Relaxed surfaces of TiV2O4 (Cmmm)

Miller indices refer to the conventional cell with roughly a = 6.0 Å, b = 8.4 Å, c = 3.0 Å. A slab's termination, or an adsorbate's site, needn't be the most stable one. Unless it was free, the lattice is the bulk crystal's, which may come from another functional.

A (201) slab with H2O added as an adsorbate (2 H, 33 O, 8 Ti and 16 V atoms), relaxed in r2SCAN+U with the first 14 atoms held:
59
Lattice="8.4587 0 0 0 8.5557 0 0 0 21.43" pbc="T T F"
O 4.221 0.249 5.975
O 8.451 4.528 5.974
V 2.195 0.005 6.302
V 6.248 0.004 6.302
O 2.302 2.156 6.289
O 6.142 2.155 6.289
V 2.018 4.282 6.302
V 6.425 4.283 6.301
O 1.912 6.433 6.289
O 6.532 6.434 6.289
O 4.221 4.087 6.371
O 8.45 8.365 6.372
Ti 4.223 2.03 6.482
Ti 8.452 6.309 6.482
Ti 8.449 0.122 8.272
O 4.222 2.301 8.335
Ti 4.221 4.402 8.27
O 8.453 6.578 8.336
V 2.11 2.138 8.405
V 6.336 2.139 8.405
O 2.261 4.275 8.388
O 6.183 4.274 8.394
V 2.108 6.417 8.403
V 6.341 6.415 8.406
O 1.953 8.553 8.389
O 6.489 8.552 8.388
O 8.452 2.009 8.585
O 4.224 6.289 8.578
O 4.22 4.376 10.349
O 8.449 0.094 10.351
O 1.951 2.112 10.544
O 6.489 2.113 10.546
V 2.102 4.249 10.528
V 6.333 4.25 10.542
O 2.264 6.39 10.539
O 6.189 6.39 10.54
V 2.107 8.524 10.53
V 6.334 8.523 10.531
O 8.444 4.087 10.597
O 4.22 8.365 10.602
Ti 8.45 1.98 10.66
Ti 4.233 6.265 10.653
Ti 8.448 4.351 12.448
Ti 4.217 0.068 12.457
V 2.196 2.095 12.627
V 6.239 2.089 12.629
O 8.45 2.296 12.561
O 1.91 4.221 12.644
V 2.014 6.371 12.623
O 4.202 6.569 12.556
O 2.293 8.502 12.648
O 6.133 8.507 12.637
O 6.525 4.213 12.677
V 6.37 6.37 12.687
O 4.218 1.851 12.979
O 0.003 6.111 13.023
H 6.175 5.273 14.943
O 6.373 6.215 14.863
H 7.337 6.28 14.943

A (201) slab with H2O added as an adsorbate (2 H, 33 O, 8 Ti and 16 V atoms), relaxed in r2SCAN+U with the first 14 atoms held:
59
Lattice="8.4587 0 0 0 8.5557 0 0 0 21.43" pbc="T T F"
O 4.221 0.249 5.975
O 8.451 4.528 5.974
V 2.195 0.005 6.302
V 6.248 0.004 6.302
O 2.302 2.156 6.289
O 6.142 2.155 6.289
V 2.018 4.282 6.302
V 6.425 4.283 6.301
O 1.912 6.433 6.289
O 6.532 6.434 6.289
O 4.221 4.087 6.371
O 8.45 8.365 6.372
Ti 4.223 2.03 6.482
Ti 8.452 6.309 6.482
Ti 8.449 0.121 8.271
O 4.223 2.301 8.335
Ti 4.222 4.403 8.27
O 8.453 6.579 8.336
V 2.11 2.138 8.404
V 6.336 2.139 8.405
O 2.261 4.275 8.388
O 6.183 4.275 8.392
V 2.108 6.417 8.405
V 6.34 6.415 8.407
O 1.953 8.553 8.389
O 6.489 8.552 8.387
O 8.452 2.01 8.585
O 4.224 6.29 8.58
O 4.221 4.377 10.349
O 8.449 0.095 10.351
O 1.952 2.111 10.544
O 6.489 2.114 10.545
V 2.103 4.249 10.528
V 6.335 4.25 10.539
O 2.265 6.389 10.544
O 6.189 6.389 10.545
V 2.106 8.523 10.53
V 6.333 8.523 10.529
O 8.446 4.091 10.596
O 4.219 8.363 10.6
Ti 8.45 1.98 10.655
Ti 4.235 6.265 10.657
Ti 8.45 4.346 12.447
Ti 4.217 0.073 12.455
V 2.195 2.097 12.628
V 6.241 2.096 12.629
O 8.451 2.303 12.56
O 1.913 4.221 12.643
V 2.021 6.371 12.63
O 4.205 6.573 12.56
O 2.294 8.504 12.647
O 6.132 8.513 12.631
O 6.53 4.216 12.665
V 6.369 6.378 12.696
O 4.217 1.855 12.969
O 0.014 6.109 13.049
H 7.509 6.319 14.731
O 6.541 6.353 14.876
H 6.29 5.465 15.153

A (201) slab with NH3 added as an adsorbate (3 H, 1 N, 32 O, 8 Ti and 16 V atoms), relaxed in r2SCAN+U with the first 14 atoms held:
60
Lattice="8.4587 0 0 0 8.5557 0 0 0 21.43" pbc="T T F"
O 4.221 0.249 5.975
O 8.451 4.528 5.974
V 2.195 0.005 6.302
V 6.248 0.004 6.302
O 2.302 2.156 6.289
O 6.142 2.155 6.289
V 2.018 4.282 6.302
V 6.425 4.283 6.301
O 1.912 6.433 6.289
O 6.532 6.434 6.289
O 4.221 4.087 6.371
O 8.45 8.365 6.372
Ti 4.223 2.03 6.482
Ti 8.452 6.309 6.482
Ti 8.448 0.123 8.271
O 4.222 2.3 8.335
Ti 4.222 4.401 8.271
O 8.455 6.578 8.335
V 2.108 2.138 8.403
V 6.336 2.137 8.404
O 2.261 4.274 8.387
O 6.183 4.272 8.39
V 2.11 6.416 8.402
V 6.342 6.412 8.409
O 6.489 8.55 8.392
O 1.953 8.553 8.388
O 8.451 2.009 8.583
O 4.228 6.287 8.585
O 8.451 0.096 10.352
O 4.22 4.375 10.352
O 1.95 2.111 10.542
O 6.488 2.108 10.545
V 6.335 4.249 10.535
V 2.1 4.251 10.525
O 2.272 6.391 10.536
O 6.194 6.385 10.546
V 2.107 8.524 10.525
V 6.338 8.518 10.539
O 8.444 4.086 10.589
O 4.223 8.365 10.591
Ti 8.448 1.981 10.663
Ti 4.243 6.263 10.66
Ti 4.205 0.083 12.44
Ti 8.44 4.363 12.441
V 2.191 2.108 12.622
V 6.226 2.108 12.624
O 8.447 2.3 12.561
O 1.906 4.229 12.643
V 2.003 6.377 12.609
O 4.196 6.587 12.569
O 2.285 8.513 12.645
O 6.525 4.216 12.655
V 6.363 6.372 12.72
O 6.12 8.519 12.657
O 4.208 1.861 12.987
O 0.004 6.127 12.975
N 6.324 6.449 14.904
H 6.833 7.285 15.166
H 6.812 5.655 15.302
H 5.403 6.488 15.324

A (201) slab with NH3 added as an adsorbate (3 H, 1 N, 32 O, 8 Ti and 16 V atoms), relaxed in r2SCAN+U with the first 14 atoms held:
60
Lattice="8.4587 0 0 0 8.5557 0 0 0 21.43" pbc="T T F"
O 4.221 0.249 5.975
O 8.451 4.528 5.974
V 2.195 0.005 6.302
V 6.248 0.004 6.302
O 2.302 2.156 6.289
O 6.142 2.155 6.289
V 2.018 4.282 6.302
V 6.425 4.283 6.301
O 1.912 6.433 6.289
O 6.532 6.434 6.289
O 4.221 4.087 6.371
O 8.45 8.365 6.372
Ti 4.223 2.03 6.482
Ti 8.452 6.309 6.482
Ti 8.448 0.123 8.27
O 4.221 2.301 8.335
Ti 4.221 4.402 8.269
O 8.454 6.579 8.336
V 2.109 2.139 8.403
V 6.334 2.137 8.404
O 2.261 4.275 8.388
O 6.182 4.273 8.39
V 2.109 6.418 8.403
V 6.341 6.414 8.41
O 1.952 8.554 8.388
O 6.489 8.55 8.392
O 8.45 2.011 8.582
O 4.227 6.289 8.584
O 8.449 0.099 10.351
O 4.221 4.376 10.352
O 1.95 2.112 10.542
O 6.487 2.111 10.543
V 2.101 4.252 10.527
V 6.335 4.251 10.534
O 2.271 6.392 10.537
V 2.104 8.524 10.524
V 6.337 8.521 10.539
O 8.445 4.089 10.587
O 6.193 6.388 10.55
O 4.221 8.367 10.591
Ti 8.448 1.985 10.656
Ti 4.241 6.261 10.658
Ti 4.204 0.076 12.44
Ti 8.437 4.358 12.439
V 2.191 2.107 12.623
V 6.226 2.105 12.624
O 8.445 2.3 12.557
O 1.904 4.225 12.645
V 2.004 6.376 12.612
O 4.195 6.586 12.564
O 2.283 8.513 12.643
O 6.523 4.215 12.652
V 6.367 6.38 12.726
O 6.118 8.521 12.657
O 4.207 1.856 12.99
O 0.007 6.119 12.993
N 6.354 6.37 14.92
H 7.338 6.253 15.14
H 5.834 5.602 15.329
H 6.042 7.233 15.348

A (201) slab with NH3 added as an adsorbate (3 H, 1 N, 32 O, 8 Ti and 16 V atoms), relaxed in r2SCAN+U with the first 14 atoms held:
60
Lattice="8.4587 0 0 0 8.5557 0 0 0 21.43" pbc="T T F"
O 4.221 0.249 5.975
O 8.451 4.528 5.974
V 2.195 0.005 6.302
V 6.248 0.004 6.302
O 2.302 2.156 6.289
O 6.142 2.155 6.289
V 2.018 4.282 6.302
V 6.425 4.283 6.301
O 1.912 6.433 6.289
O 6.532 6.434 6.289
O 4.221 4.087 6.371
O 8.45 8.365 6.372
Ti 4.223 2.03 6.482
Ti 8.452 6.309 6.482
Ti 8.448 0.123 8.27
O 4.222 2.3 8.335
Ti 4.221 4.402 8.27
O 8.454 6.579 8.335
V 2.109 2.138 8.403
V 6.335 2.137 8.404
O 2.261 4.275 8.388
O 6.182 4.273 8.39
V 2.11 6.417 8.403
V 6.342 6.414 8.409
O 1.953 8.553 8.388
O 6.49 8.551 8.392
O 8.451 2.01 8.582
O 4.227 6.288 8.584
O 8.451 0.098 10.351
O 4.221 4.375 10.352
O 1.951 2.112 10.542
O 6.488 2.11 10.543
V 6.335 4.249 10.534
V 2.101 4.251 10.527
O 2.272 6.391 10.537
O 6.194 6.387 10.548
V 2.106 8.524 10.525
V 6.338 8.52 10.538
O 8.444 4.089 10.589
O 4.222 8.365 10.591
Ti 8.449 1.985 10.657
Ti 4.242 6.26 10.66
Ti 4.206 0.078 12.44
Ti 8.438 4.362 12.441
V 2.191 2.105 12.623
V 6.228 2.101 12.623
O 8.446 2.3 12.557
O 1.904 4.226 12.644
V 2.005 6.377 12.611
O 4.195 6.587 12.565
O 2.285 8.512 12.644
O 6.523 4.213 12.654
V 6.365 6.377 12.724
O 6.119 8.519 12.655
O 4.208 1.858 12.989
O 0.007 6.124 12.99
N 6.326 6.345 14.915
H 7.311 6.329 15.159
H 5.886 5.506 15.273
H 5.902 7.147 15.365

A (201) slab (32 O, 8 Ti and 16 V atoms), relaxed in r2SCAN+U with the first 14 atoms held:
56
Lattice="8.4587 0 0 0 8.5557 0 0 0 21.43" pbc="T T F"
O 4.221 0.249 5.975
O 8.451 4.528 5.974
V 2.195 0.005 6.302
V 6.248 0.004 6.302
O 2.302 2.156 6.289
O 6.142 2.155 6.289
V 2.018 4.282 6.302
V 6.425 4.283 6.301
O 1.912 6.433 6.289
O 6.532 6.434 6.289
O 4.221 4.087 6.371
O 8.45 8.365 6.372
Ti 4.223 2.03 6.482
Ti 8.452 6.309 6.482
Ti 8.45 0.125 8.272
O 4.223 2.3 8.335
Ti 4.221 4.402 8.27
O 8.452 6.578 8.335
V 2.11 2.137 8.405
V 6.337 2.138 8.404
O 2.261 4.274 8.389
O 6.182 4.274 8.388
V 2.107 6.416 8.405
V 6.339 6.415 8.405
O 1.953 8.552 8.389
O 6.489 8.551 8.389
O 8.453 2.01 8.585
O 4.224 6.287 8.585
O 8.45 0.095 10.35
O 4.221 4.372 10.349
O 1.955 2.109 10.545
O 6.491 2.109 10.545
V 2.105 4.246 10.53
V 6.337 4.245 10.53
O 2.262 6.387 10.546
O 6.184 6.387 10.545
V 2.108 8.523 10.53
V 6.334 8.524 10.529
O 8.451 4.083 10.599
O 4.221 8.36 10.598
Ti 8.453 1.981 10.665
Ti 4.224 6.257 10.663
Ti 4.222 0.075 12.451
Ti 8.452 4.354 12.452
V 2.197 2.101 12.632
V 6.249 2.101 12.632
O 8.453 2.295 12.563
O 1.912 4.227 12.646
O 6.533 4.228 12.646
V 2.02 6.379 12.632
V 6.426 6.379 12.632
O 4.224 6.573 12.562
O 2.303 8.506 12.646
O 6.142 8.505 12.646
O 4.223 1.856 12.959
O 8.452 6.133 12.961
